Relaxed structures from a DFT study of these cases:
- MoO2Cl2 adsorbed on a full inhibitor layer of hexafluoroacetylacetone (enol) (bound by Hhfac + OH* → C5HO2F6* + H2O; 2.7 per nm²) on amorphous Al2O3 with 7.2 OH per nm²
- the reaction O-H* + MoO2Cl2 → O-MoO2Cl* + HCl at a full inhibitor layer of hexafluoroacetylacetone (enol) (bound by Hhfac + OH* → C5HO2F6* + H2O; 2.7 per nm²) on amorphous Al2O3 with 7.2 OH per nm²
- MoO2Cl2 adsorbed on a full inhibitor layer of hexafluoroacetylacetone (enol) (bound by Hhfac + OH* → C5HO2F6* + H2O; 2.7 per nm²), less one molecule per cell, on amorphous Al2O3 with 7.2 OH per nm²
- the reaction O-H* + MoO2Cl2 → O-MoO2Cl* + HCl at a full inhibitor layer of hexafluoroacetylacetone (enol) (bound by Hhfac + OH* → C5HO2F6* + H2O; 2.7 per nm²), less one molecule per cell, on amorphous Al2O3 with 7.2 OH per nm²
- the reaction [C5HF6O2]* + MoO2Cl2 → Cl* + [C5HF6O2]MoO2Cl at a full inhibitor layer of hexafluoroacetylacetone (enol) (bound by Hhfac + OH* → C5HO2F6* + H2O; 2.7 per nm²), less one molecule per cell, on amorphous Al2O3 with 7.2 OH per nm²

They can include metastable forms and reference structures, such as a clean host or a free molecule. Learned potentials proposed many of the starting structures, and made any amorphous part.

A slab (Al36C10Cl2F12H14MoO65), relaxed in r2SCAN+rVV10 with the first 52 atoms held:
140
Lattice="10.3634 0 0 -0.0736 10.699 0 0 0 27.5" pbc="T T F"
H 0.559 4.656 6
H 9.607 0.713 6.199
H 5.632 10.403 6.731
O 0.467 5.129 6.829
O 9.748 10.666 6.761
H 9.216 6.821 7.071
O 5.081 10.394 7.52
H 5.85 3.325 7.611
H 1.074 0.032 7.696
O 8.667 6.339 7.703
O 9.895 2.857 7.856
O 7.309 9.059 7.923
O 7.394 1.112 8.008
O 5.21 2.731 8.013
O 2.407 3.369 8.13
Al 9.449 4.684 8.081
Al 1.776 5.05 8.104
O 2.843 6.349 8.106
Al 8.641 10.293 8.097
O 1.708 0.529 8.281
Al 1.059 2.227 8.485
Al 5.694 1.061 8.626
O 7.882 4.029 8.639
O 9.609 8.793 8.656
Al 8.473 2.212 8.85
Al 5.698 9.097 8.78
Al 8.071 7.672 8.858
O 3.776 9.044 9.201
Al 3.864 3.176 9.336
O 0.419 4.942 9.326
O 9.387 0.712 9.424
Al 3.141 7.388 9.432
O 4.031 1.361 9.509
O 6.329 7.542 9.528
Al 2.936 10.63 9.5
O 5.972 10.427 9.972
Al 6.879 4.149 10.114
O 0.801 2.328 10.245
O 5.134 4.168 10.174
Al 10.305 8.272 10.16
O 1.593 7.613 10.329
O 9.011 7.104 10.36
O 7.605 2.534 10.503
O 2.728 4.054 10.619
Al 0.226 0.58 10.739
O 4.096 6.629 10.674
Al 0.954 4.024 10.781
O 1.936 10.629 10.955
O 7.274 5.504 11.122
Al 5.875 6.843 11.183
O 9.971 9.604 11.252
Al 4.009 4.947 11.604
Al 5.905 10.112 11.637
Al 8.885 5.94 11.732
O 10.069 4.565 11.967
Al 8.019 1.811 12.092
Al 1.983 7.261 12.065
O 9.739 1.312 12.204
O 6.378 8.443 12.2
O 4.397 10.534 12.471
O 6.891 0.547 12.578
O 2.473 5.643 12.569
O 5.229 5.974 12.613
O 0.287 7.44 12.687
Al 2.563 10.393 12.698
O 4.497 3.592 12.783
Al 10.103 9.147 12.901
O 2.761 8.509 13.026
O 7.63 3.091 13.215
O 2.282 1.464 13.256
O 0.903 10.235 13.535
O 8.623 5.936 13.551
Al 0.389 1.225 13.715
Al 3.495 2.556 13.765
Al 6.013 3.341 13.787
Al 9.672 4.385 13.85
Al 7.077 8.507 13.884
Al 5.326 0.225 14.024
O 8.823 8.639 13.956
Al 2.257 5.416 14.3
Al 5.158 6.15 14.312
O 0.185 2.895 14.375
O 5.038 1.902 14.47
Al 9.963 7.064 14.477
O 0.563 5.53 14.581
H 1.629 3.352 14.827
O 2.582 3.726 14.788
O 6.489 7.158 14.822
O 6.569 9.992 14.793
O 3.681 10.051 14.82
O 9.395 0.831 14.921
O 6.015 4.708 14.901
O 3.506 6.582 14.868
Al 2.839 8.347 14.872
O 1.049 8.06 15.215
Al 7.611 5.649 15.305
O 8.646 4.166 15.412
H 3.302 10.619 15.534
Al 9.206 2.501 15.689
Al 8.008 10.643 15.692
O 8.899 6.825 15.956
H 0.871 8.388 16.123
H 8.591 7.678 16.347
O 2.412 1.07 16.351
O 7.703 1.605 16.383
O 3.144 8.421 16.734
O 8.365 9.395 16.824
F 4.91 0.612 17.112
H 7.17 1.886 17.128
O 10.292 2.526 17.143
O 6.83 5.637 17.242
F 5.716 8.633 17.189
C 2.813 1.764 17.291
F 4.972 2.77 17.255
H 9.207 9.469 17.299
C 4.311 1.669 17.678
O 0.586 9.223 17.654
C 0.794 3.077 17.878
C 3.464 8.855 17.871
C 2.114 2.725 18.047
F 9.792 5 18.058
C 4.938 8.639 18.254
C 1.261 9.607 18.616
C 0.294 4.246 18.744
H 2.677 3.272 18.787
O 7.449 3.504 18.793
Mo 6.768 5.028 18.837
C 2.647 9.445 18.816
F 5.057 7.414 18.852
F 4.494 1.58 19.002
F 5.395 9.531 19.136
F 10.001 0.451 19.218
F 1.286 5.048 19.16
Cl 4.724 4.721 19.698
H 3.089 9.793 19.736
C 0.467 10.311 19.739
F 10.036 3.777 19.841
Cl 7.927 6.343 20.212
F 10.171 9.396 20.472
F 1.32 0.318 20.574

A slab (Al36C10Cl2F12H14MoO65), relaxed in r2SCAN+rVV10 with the first 52 atoms held:
140
Lattice="10.3634 0 0 -0.0736 10.699 0 0 0 27.5" pbc="T T F"
H 0.559 4.656 6
H 9.607 0.713 6.199
H 5.632 10.403 6.731
O 0.467 5.129 6.829
O 9.748 10.666 6.761
H 9.216 6.821 7.071
O 5.081 10.394 7.52
H 5.85 3.325 7.611
H 1.074 0.032 7.696
O 8.667 6.339 7.703
O 9.895 2.857 7.856
O 7.309 9.059 7.923
O 7.394 1.112 8.008
O 5.21 2.731 8.013
O 2.407 3.369 8.13
Al 9.449 4.684 8.081
Al 1.776 5.05 8.104
O 2.843 6.349 8.106
Al 8.641 10.293 8.097
O 1.708 0.529 8.281
Al 1.059 2.227 8.485
Al 5.694 1.061 8.626
O 7.882 4.029 8.639
O 9.609 8.793 8.656
Al 8.473 2.212 8.85
Al 5.698 9.097 8.78
Al 8.071 7.672 8.858
O 3.776 9.044 9.201
Al 3.864 3.176 9.336
O 0.419 4.942 9.326
O 9.387 0.712 9.424
Al 3.141 7.388 9.432
O 4.031 1.361 9.509
O 6.329 7.542 9.528
Al 2.936 10.63 9.5
O 5.972 10.427 9.972
Al 6.879 4.149 10.114
O 0.801 2.328 10.245
O 5.134 4.168 10.174
Al 10.305 8.272 10.16
O 1.593 7.613 10.329
O 9.011 7.104 10.36
O 7.605 2.534 10.503
O 2.728 4.054 10.619
Al 0.226 0.58 10.739
O 4.096 6.629 10.674
Al 0.954 4.024 10.781
O 1.936 10.629 10.955
O 7.274 5.504 11.122
Al 5.875 6.843 11.183
O 9.971 9.604 11.252
Al 4.009 4.947 11.604
Al 5.909 10.113 11.641
Al 8.885 5.942 11.73
O 10.068 4.564 11.962
Al 8.024 1.809 12.087
Al 1.984 7.264 12.067
O 9.743 1.308 12.211
O 6.373 8.439 12.202
O 4.397 10.53 12.482
O 6.901 0.547 12.571
O 2.473 5.645 12.568
O 5.227 5.973 12.617
O 0.284 7.437 12.682
Al 2.561 10.388 12.695
O 4.506 3.581 12.772
Al 10.099 9.143 12.9
O 2.761 8.51 13.036
O 7.639 3.093 13.207
O 2.291 1.454 13.267
O 8.62 5.936 13.545
O 0.905 10.229 13.529
Al 0.399 1.217 13.72
Al 3.502 2.555 13.761
Al 6.02 3.339 13.775
Al 9.667 4.38 13.837
Al 7.069 8.493 13.888
Al 5.306 0.216 14.041
O 8.815 8.639 13.951
Al 2.253 5.42 14.3
Al 5.154 6.145 14.319
O 0.19 2.892 14.362
O 5.043 1.902 14.48
Al 9.953 7.058 14.472
O 0.557 5.524 14.579
H 1.628 3.351 14.8
O 2.582 3.727 14.766
O 6.485 7.149 14.84
O 6.562 9.987 14.782
O 3.682 10.054 14.85
O 6.017 4.7 14.898
O 3.501 6.583 14.873
Al 2.825 8.347 14.886
O 9.443 0.816 14.962
O 1.029 8.056 15.204
Al 7.61 5.635 15.315
O 8.652 4.159 15.394
H 3.318 10.608 15.58
Al 9.222 2.502 15.685
Al 8.008 10.636 15.668
O 8.889 6.824 15.951
H 0.845 8.385 16.111
O 7.694 1.609 16.331
H 8.572 7.679 16.334
O 2.428 1.104 16.429
O 3.073 8.428 16.741
H 6.938 1.951 16.809
O 8.319 9.383 16.804
O 10.318 2.606 17.142
F 4.903 0.658 17.228
F 5.651 8.659 17.24
C 2.848 1.895 17.279
F 5.057 2.814 17.311
O 6.951 5.41 17.289
H 9.149 9.452 17.301
O 0.519 9.24 17.627
C 4.323 1.754 17.736
C 0.853 3.293 17.716
C 2.182 2.981 17.885
C 3.387 8.853 17.886
F 9.567 4.999 18.015
F 1.273 5.615 18.07
C 4.842 8.586 18.286
C 0.434 4.62 18.386
H 2.774 3.642 18.506
C 1.182 9.628 18.592
F 4.925 7.323 18.778
C 2.565 9.452 18.815
Mo 6.893 4.965 18.94
F 4.437 1.702 19.066
F 5.292 9.408 19.242
Cl 7.756 2.938 19.343
O 5.289 4.807 19.365
F 9.522 10.621 19.374
F 0.433 4.5 19.727
H 2.992 9.79 19.748
C 0.424 10.377 19.713
F 1.086 0.857 19.992
Cl 7.798 6.549 20.225
F 0.42 9.652 20.847

A slab (Al36C10Cl2F12H14MoO65), relaxed in r2SCAN+rVV10 with the first 52 atoms held:
140
Lattice="10.3634 0 0 -0.0736 10.699 0 0 0 27.5" pbc="T T F"
H 0.559 4.656 6
H 9.607 0.713 6.199
H 5.632 10.403 6.731
O 0.467 5.129 6.829
O 9.748 10.666 6.761
H 9.216 6.821 7.071
O 5.081 10.394 7.52
H 5.85 3.325 7.611
H 1.074 0.032 7.696
O 8.667 6.339 7.703
O 9.895 2.857 7.856
O 7.309 9.059 7.923
O 7.394 1.112 8.008
O 5.21 2.731 8.013
O 2.407 3.369 8.13
Al 9.449 4.684 8.081
Al 1.776 5.05 8.104
O 2.843 6.349 8.106
Al 8.641 10.293 8.097
O 1.708 0.529 8.281
Al 1.059 2.227 8.485
Al 5.694 1.061 8.626
O 7.882 4.029 8.639
O 9.609 8.793 8.656
Al 8.473 2.212 8.85
Al 5.698 9.097 8.78
Al 8.071 7.672 8.858
O 3.776 9.044 9.201
Al 3.864 3.176 9.336
O 0.419 4.942 9.326
O 9.387 0.712 9.424
Al 3.141 7.388 9.432
O 4.031 1.361 9.509
O 6.329 7.542 9.528
Al 2.936 10.63 9.5
O 5.972 10.427 9.972
Al 6.879 4.149 10.114
O 0.801 2.328 10.245
O 5.134 4.168 10.174
Al 10.305 8.272 10.16
O 1.593 7.613 10.329
O 9.011 7.104 10.36
O 7.605 2.534 10.503
O 2.728 4.054 10.619
Al 0.226 0.58 10.739
O 4.096 6.629 10.674
Al 0.954 4.024 10.781
O 1.936 10.629 10.955
O 7.274 5.504 11.122
Al 5.875 6.843 11.183
O 9.971 9.604 11.252
Al 4.009 4.947 11.604
Al 5.904 10.11 11.635
Al 8.885 5.94 11.732
O 10.07 4.565 11.967
Al 8.017 1.812 12.092
Al 1.984 7.261 12.064
O 9.736 1.311 12.205
O 6.379 8.444 12.2
O 4.396 10.535 12.468
O 6.884 0.549 12.581
O 2.474 5.644 12.57
O 5.229 5.975 12.613
O 0.287 7.439 12.687
Al 2.565 10.393 12.699
O 4.496 3.593 12.783
Al 10.105 9.146 12.901
O 2.761 8.509 13.025
O 7.628 3.092 13.214
O 2.282 1.465 13.258
O 0.904 10.236 13.535
O 8.624 5.935 13.551
Al 0.389 1.225 13.714
Al 3.495 2.557 13.767
Al 6.012 3.345 13.786
Al 9.674 4.385 13.851
Al 7.079 8.508 13.885
Al 5.337 0.232 14.012
O 8.824 8.639 13.956
Al 2.259 5.418 14.302
Al 5.159 6.153 14.313
O 0.187 2.895 14.375
O 5.039 1.904 14.47
Al 9.963 7.064 14.476
O 0.564 5.53 14.582
H 1.631 3.353 14.828
O 2.584 3.728 14.789
O 6.491 7.16 14.822
O 6.572 9.994 14.793
O 3.684 10.051 14.814
O 9.399 0.831 14.925
O 6.016 4.71 14.901
O 3.507 6.585 14.871
Al 2.84 8.351 14.871
O 1.05 8.06 15.213
Al 7.613 5.649 15.302
O 8.648 4.166 15.413
H 3.311 10.619 15.531
Al 9.21 2.501 15.694
Al 8.01 10.642 15.694
O 8.9 6.825 15.955
H 0.871 8.388 16.121
H 8.591 7.678 16.345
O 2.419 1.074 16.352
O 7.709 1.604 16.389
O 3.137 8.432 16.733
O 8.362 9.393 16.824
F 4.917 0.616 17.112
H 7.17 1.887 17.129
O 10.298 2.528 17.145
O 6.829 5.637 17.241
F 5.709 8.632 17.187
C 2.822 1.771 17.288
F 4.984 2.774 17.262
H 9.203 9.465 17.301
C 4.319 1.672 17.679
O 0.582 9.221 17.653
C 0.803 3.086 17.874
C 3.458 8.859 17.872
C 2.124 2.738 18.039
F 9.802 5.009 18.051
C 4.933 8.641 18.253
C 1.252 9.601 18.618
C 0.306 4.256 18.737
H 2.689 3.291 18.773
O 7.473 3.519 18.799
Mo 6.784 5.04 18.84
C 2.64 9.444 18.819
F 5.05 7.416 18.851
F 4.497 1.578 19.003
F 1.298 5.059 19.149
F 5.396 9.531 19.134
F 9.935 0.375 19.245
Cl 4.748 4.723 19.717
H 3.079 9.786 19.743
F 10.05 3.79 19.837
C 0.452 10.285 19.75
Cl 7.947 6.376 20.192
F 10.215 9.349 20.509
F 1.293 0.334 20.56

A slab (Al36C10F12H14O63), relaxed in r2SCAN+rVV10 with the first 52 atoms held:
135
Lattice="10.3634 0 0 -0.0736 10.699 0 0 0 30" pbc="T T F"
H 0.559 4.656 6
H 9.607 0.713 6.199
H 5.632 10.403 6.731
O 0.467 5.129 6.829
O 9.748 10.666 6.761
H 9.216 6.821 7.071
O 5.081 10.394 7.52
H 5.85 3.325 7.611
H 1.074 0.032 7.696
O 8.667 6.339 7.703
O 9.895 2.857 7.856
O 7.309 9.059 7.923
O 7.394 1.112 8.008
O 5.21 2.731 8.013
O 2.407 3.369 8.13
Al 9.449 4.684 8.081
Al 1.776 5.05 8.104
O 2.843 6.349 8.106
Al 8.641 10.293 8.097
O 1.708 0.529 8.281
Al 1.059 2.227 8.485
Al 5.694 1.061 8.626
O 7.882 4.029 8.639
O 9.609 8.793 8.656
Al 8.473 2.212 8.85
Al 5.698 9.097 8.78
Al 8.071 7.672 8.858
O 3.776 9.044 9.201
Al 3.864 3.176 9.336
O 0.419 4.942 9.326
O 9.387 0.712 9.424
Al 3.141 7.388 9.432
O 4.031 1.361 9.509
O 6.329 7.542 9.528
Al 2.936 10.63 9.5
O 5.972 10.427 9.972
Al 6.879 4.149 10.114
O 0.801 2.328 10.245
O 5.134 4.168 10.174
Al 10.305 8.272 10.16
O 1.593 7.613 10.329
O 9.011 7.104 10.36
O 7.605 2.534 10.503
O 2.728 4.054 10.619
Al 0.226 0.58 10.739
O 4.096 6.629 10.674
Al 0.954 4.024 10.781
O 1.936 10.629 10.955
O 7.274 5.504 11.122
Al 5.875 6.843 11.183
O 9.971 9.604 11.252
Al 4.009 4.947 11.604
Al 5.896 10.119 11.64
Al 8.89 5.936 11.711
O 10.076 4.57 11.963
Al 8.008 1.81 12.095
Al 1.983 7.269 12.07
O 9.732 1.317 12.193
O 6.365 8.445 12.191
O 4.39 10.544 12.48
O 6.898 0.534 12.58
O 2.471 5.647 12.569
O 5.235 5.967 12.617
O 0.287 7.446 12.692
Al 2.555 10.404 12.703
O 4.473 3.607 12.824
Al 10.095 9.15 12.901
O 2.757 8.519 13.035
O 7.591 3.089 13.209
O 2.275 1.472 13.261
O 8.632 5.934 13.521
O 0.894 10.242 13.532
Al 0.375 1.227 13.706
Al 3.477 2.557 13.808
Al 5.993 3.341 13.815
Al 9.723 4.393 13.837
Al 7.064 8.525 13.87
O 8.811 8.63 13.948
Al 5.292 0.224 14.046
O 0.177 2.893 14.347
Al 2.262 5.42 14.303
Al 5.145 6.156 14.319
O 5.028 1.906 14.502
Al 9.969 7.089 14.496
O 0.568 5.553 14.579
O 2.576 3.739 14.824
O 6.496 7.156 14.792
O 6.535 9.982 14.795
O 3.658 10.078 14.834
O 9.351 0.831 14.88
H 1.637 3.358 14.891
O 6.037 4.729 14.935
O 3.5 6.591 14.863
Al 2.823 8.363 14.882
Al 7.653 5.656 15.112
O 1.024 8.086 15.221
O 8.655 4.18 15.375
Al 9.163 2.497 15.639
H 3.314 10.635 15.575
Al 7.971 10.654 15.678
O 8.847 6.793 15.945
H 0.849 8.478 16.109
O 7.635 1.627 16.317
H 8.536 7.642 16.342
O 2.478 1.158 16.396
O 3.116 8.432 16.699
O 8.358 9.403 16.791
H 6.965 1.943 16.926
O 10.319 2.376 17.013
H 9.191 9.506 17.276
F 4.846 0.549 17.377
F 5.71 8.532 17.436
C 2.768 1.738 17.45
F 4.946 2.697 17.624
O 0.614 9.372 17.581
C 3.401 8.602 17.914
C 4.229 1.596 17.951
C 0.634 2.859 17.962
F 10.3 5.088 18.236
F 4.798 6.737 18.225
C 1.951 2.569 18.253
C 4.793 8.085 18.295
C 1.261 9.545 18.621
C 10.261 3.887 18.834
C 2.597 9.167 18.883
F 8.973 3.544 18.977
H 2.385 3.008 19.139
F 9.953 0.293 19.342
F 4.312 1.444 19.275
F 5.164 8.433 19.531
C 0.493 10.199 19.794
H 3 9.312 19.873
F 0.435 4.011 20.052
F 1.366 0.236 20.582
F 10.295 9.247 20.556

A slab (Al36C10Cl2F12H14MoO65), relaxed in r2SCAN+rVV10 with the first 52 atoms held:
140
Lattice="10.3634 0 0 -0.0736 10.699 0 0 0 27.5" pbc="T T F"
H 0.559 4.656 6
H 9.607 0.713 6.199
H 5.632 10.403 6.731
O 0.467 5.129 6.829
O 9.748 10.666 6.761
H 9.216 6.821 7.071
O 5.081 10.394 7.52
H 5.85 3.325 7.611
H 1.074 0.032 7.696
O 8.667 6.339 7.703
O 9.895 2.857 7.856
O 7.309 9.059 7.923
O 7.394 1.112 8.008
O 5.21 2.731 8.013
O 2.407 3.369 8.13
Al 9.449 4.684 8.081
Al 1.776 5.05 8.104
O 2.843 6.349 8.106
Al 8.641 10.293 8.097
O 1.708 0.529 8.281
Al 1.059 2.227 8.485
Al 5.694 1.061 8.626
O 7.882 4.029 8.639
O 9.609 8.793 8.656
Al 8.473 2.212 8.85
Al 5.698 9.097 8.78
Al 8.071 7.672 8.858
O 3.776 9.044 9.201
Al 3.864 3.176 9.336
O 0.419 4.942 9.326
O 9.387 0.712 9.424
Al 3.141 7.388 9.432
O 4.031 1.361 9.509
O 6.329 7.542 9.528
Al 2.936 10.63 9.5
O 5.972 10.427 9.972
Al 6.879 4.149 10.114
O 0.801 2.328 10.245
O 5.134 4.168 10.174
Al 10.305 8.272 10.16
O 1.593 7.613 10.329
O 9.011 7.104 10.36
O 7.605 2.534 10.503
O 2.728 4.054 10.619
Al 0.226 0.58 10.739
O 4.096 6.629 10.674
Al 0.954 4.024 10.781
O 1.936 10.629 10.955
O 7.274 5.504 11.122
Al 5.875 6.843 11.183
O 9.971 9.604 11.252
Al 4.009 4.947 11.604
Al 8.883 5.934 11.726
Al 5.924 10.14 11.657
O 10.066 4.559 11.964
Al 8.063 1.798 12.072
Al 1.982 7.267 12.076
O 9.791 1.338 12.202
O 6.348 8.43 12.165
O 7.075 0.447 12.515
O 2.469 5.643 12.57
O 5.231 5.968 12.617
O 4.419 10.523 12.562
O 0.269 7.456 12.678
Al 2.549 10.382 12.688
O 4.493 3.571 12.798
Al 10.089 9.164 12.897
O 2.757 8.514 13.06
O 7.632 3.051 13.218
O 2.308 1.442 13.284
O 0.902 10.233 13.53
O 8.612 5.925 13.551
Al 0.417 1.227 13.715
Al 3.495 2.553 13.809
Al 6.015 3.297 13.781
Al 9.701 4.373 13.841
Al 7.056 8.51 13.807
O 8.795 8.663 13.944
Al 5.158 0.144 14.195
Al 2.255 5.41 14.308
Al 5.17 6.137 14.32
O 0.196 2.88 14.383
Al 9.93 7.084 14.444
O 5.033 1.87 14.509
O 0.553 5.556 14.533
O 2.59 3.733 14.814
O 3.511 6.573 14.85
O 6.513 7.175 14.804
O 6.514 9.957 14.776
O 9.403 0.799 14.903
H 1.653 3.349 14.906
O 6.036 4.685 14.874
Al 2.807 8.303 14.93
O 3.623 10.006 14.985
O 1.004 8.083 15.203
Al 7.627 5.554 15.29
O 8.692 4.137 15.412
Al 7.96 10.658 15.576
Al 9.199 2.463 15.673
H 3.231 10.577 15.698
O 8.903 6.867 15.95
H 0.805 8.5 16.071
O 7.614 1.581 16.269
O 2.413 1.183 16.419
H 6.899 1.906 16.821
O 3.055 8.28 16.805
O 8.436 9.422 16.765
H 10.193 6.062 16.874
O 10.207 2.305 17.134
O 6.992 5.912 17.09
H 9.376 9.52 17.096
Mo 7.549 7.56 17.294
O 6.117 8.433 17.32
F 4.726 0.468 17.451
C 2.678 1.702 17.515
O 0.546 9.499 17.509
F 4.877 2.621 17.626
Cl 0.903 5.755 17.572
F 4.386 6.146 17.64
C 4.143 1.548 18.005
C 3.012 8.05 18.036
C 0.496 2.664 18.154
C 1.837 2.432 18.384
C 3.876 6.897 18.609
C 1.058 9.381 18.645
F 9.03 4.063 18.743
C 2.229 8.702 18.979
F 4.25 1.432 19.329
H 2.255 2.788 19.313
C 10.006 3.31 19.267
F 3.131 6.096 19.395
F 4.868 7.358 19.389
Cl 8.385 7.526 19.361
F 9.472 10.455 19.476
C 0.304 9.999 19.844
F 9.407 2.344 19.985
H 2.428 8.516 20.026
F 0.36 4.052 20.112
F 1.084 0.324 20.359
F 0.134 9.111 20.836

A slab (Al36C10ClF12H13MoO65), relaxed in r2SCAN+rVV10 with the first 52 atoms held:
138
Lattice="10.3634 0 0 -0.0736 10.699 0 0 0 27.5" pbc="T T F"
H 0.559 4.656 6
H 9.607 0.713 6.199
H 5.632 10.403 6.731
O 0.467 5.129 6.829
O 9.748 10.666 6.761
H 9.216 6.821 7.071
O 5.081 10.394 7.52
H 5.85 3.325 7.611
H 1.074 0.032 7.696
O 8.667 6.339 7.703
O 9.895 2.857 7.856
O 7.309 9.059 7.923
O 7.394 1.112 8.008
O 5.21 2.731 8.013
O 2.407 3.369 8.13
Al 9.449 4.684 8.081
Al 1.776 5.05 8.104
O 2.843 6.349 8.106
Al 8.641 10.293 8.097
O 1.708 0.529 8.281
Al 1.059 2.227 8.485
Al 5.694 1.061 8.626
O 7.882 4.029 8.639
O 9.609 8.793 8.656
Al 8.473 2.212 8.85
Al 5.698 9.097 8.78
Al 8.071 7.672 8.858
O 3.776 9.044 9.201
Al 3.864 3.176 9.336
O 0.419 4.942 9.326
O 9.387 0.712 9.424
Al 3.141 7.388 9.432
O 4.031 1.361 9.509
O 6.329 7.542 9.528
Al 2.936 10.63 9.5
O 5.972 10.427 9.972
Al 6.879 4.149 10.114
O 0.801 2.328 10.245
O 5.134 4.168 10.174
Al 10.305 8.272 10.16
O 1.593 7.613 10.329
O 9.011 7.104 10.36
O 7.605 2.534 10.503
O 2.728 4.054 10.619
Al 0.226 0.58 10.739
O 4.096 6.629 10.674
Al 0.954 4.024 10.781
O 1.936 10.629 10.955
O 7.274 5.504 11.122
Al 5.875 6.843 11.183
O 9.971 9.604 11.252
Al 4.009 4.947 11.604
Al 8.883 5.942 11.733
Al 5.918 10.137 11.655
O 10.071 4.569 11.969
Al 8.051 1.803 12.078
Al 1.975 7.266 12.073
O 9.777 1.33 12.199
O 6.352 8.434 12.175
O 7.028 0.476 12.533
O 2.459 5.64 12.559
O 5.228 5.965 12.615
O 4.41 10.522 12.552
O 0.269 7.445 12.685
Al 2.547 10.38 12.686
O 4.499 3.571 12.792
Al 10.091 9.154 12.897
O 2.754 8.512 13.05
O 7.632 3.061 13.22
O 2.305 1.439 13.278
O 0.9 10.232 13.528
O 8.618 5.933 13.559
Al 0.412 1.226 13.706
Al 3.499 2.547 13.792
Al 6.016 3.306 13.786
Al 9.697 4.392 13.849
Al 7.057 8.508 13.83
O 8.795 8.674 13.942
Al 5.187 0.152 14.171
Al 2.25 5.403 14.291
Al 5.163 6.134 14.319
O 0.201 2.893 14.355
O 5.033 1.874 14.508
Al 9.931 7.085 14.482
O 0.56 5.557 14.585
H 1.626 3.341 14.833
O 2.577 3.723 14.785
O 3.499 6.563 14.841
O 6.485 7.178 14.809
O 6.532 9.971 14.791
O 9.416 0.815 14.911
O 6.031 4.688 14.887
Al 2.812 8.301 14.911
O 3.659 9.987 14.973
O 1.006 8.083 15.207
Al 7.619 5.569 15.319
O 8.689 4.147 15.413
Al 7.974 10.672 15.594
Al 9.222 2.482 15.677
H 3.291 10.54 15.712
O 8.85 6.917 15.936
H 0.806 8.576 16.036
O 7.673 1.599 16.321
O 2.501 1.143 16.434
O 3.042 8.277 16.782
O 8.456 9.446 16.779
H 6.961 1.935 16.87
O -0.007 2.414 17.069
O 7.012 5.91 17.14
H 9.404 9.569 17.058
Mo 7.617 7.545 17.337
F 4.856 0.564 17.417
C 2.845 1.859 17.382
O 6.19 8.43 17.425
O 0.597 9.639 17.39
F 5.071 2.713 17.615
F 4.338 6.13 17.593
C 0.765 3.11 17.799
F 0.426 5.447 17.788
C 4.279 1.661 17.936
C 2.101 2.874 18.029
C 2.922 8.002 18.001
F 9.165 4.218 18.538
C 0.131 4.331 18.486
C 1.046 9.475 18.544
C 3.757 6.829 18.562
H 2.602 3.477 18.774
C 2.103 8.64 18.923
F 2.949 5.986 19.24
F 9.617 0.049 19.309
F 4.29 1.541 19.265
F 4.692 7.245 19.427
Cl 8.583 7.562 19.364
F 0.584 4.501 19.734
C 0.38 10.293 19.672
F 1.229 0.661 19.955
H 2.242 8.421 19.972
F 0.243 9.588 20.803
